Relaxed structures: Pm-3m FeCo(110) on Fm-3m Ag(110)

1 cell of FeCo(110) on 1 of Ag(110), with [001] along [1-10]; the film is strained by +2.1% and +2.1% in the plane and −2.3% along its normal. The learned potential PET-MAD placed the film on the substrate, for up to three pairs of terminations. DFT then relaxed up to 6 Å on each side of the interface, with the rest of the substrate held and the rest of the film rigid, and the same atoms of each slab alone.

The interface (8 Ag, 6 Co and 6 Fe atoms), relaxed in r2SCAN+rVV10:
20
Lattice="2.8869 0 0 0 4.0827 0 0 0 35.84" pbc="T T F"
Ag 1.444 2.042 7.026
Ag 0.003 0.001 8.349
Ag 1.448 2.042 9.849
Ag 0.001 0.001 11.272
Ag 1.447 2.042 12.724
Ag 0.008 0.001 14.148
Ag 1.455 2.043 15.642
Ag 0.014 0.001 16.957
Fe 0.015 2.048 18.954
Co 1.458 0.008 19.148
Fe 0.015 0.007 21.007
Co 1.458 2.048 20.985
Co 1.458 0.008 22.988
Fe 0.015 2.049 22.964
Fe 0.015 0.007 24.942
Co 1.459 2.048 24.942
Co 1.459 0.007 26.895
Fe 0.015 2.048 26.895
Fe 0.015 0.007 28.849
Co 1.459 2.048 28.849

The slab of Fm-3m Ag(110) alone (8 Ag atoms), relaxed in r2SCAN+rVV10:
8
Lattice="2.8869 0 0 0 4.0827 0 0 0 23.04" pbc="T T F"
Ag 1.444 2.042 6.549
Ag 0.003 0.001 7.872
Ag 1.448 2.042 9.373
Ag 0.001 0.001 10.796
Ag 1.443 2.042 12.262
Ag 2.885 0 13.687
Ag 1.439 2.041 15.173
Ag 2.882 0 16.491

The strained slab of Pm-3m FeCo(110) alone (6 Co and 6 Fe atoms), relaxed in r2SCAN+rVV10:
12
Lattice="2.8869 0 0 0 4.0827 0 0 0 23.04" pbc="T T F"
Fe 0.025 2.056 6.601
Co 1.468 0.016 6.679
Fe 0.025 0.017 8.541
Co 1.468 2.058 8.568
Co 1.468 0.014 10.539
Fe 0.025 2.055 10.532
Fe 0.025 0.015 12.497
Co 1.468 2.056 12.497
Co 1.468 0.015 14.451
Fe 0.025 2.056 14.451
Fe 0.025 0.015 16.404
Co 1.468 2.056 16.404
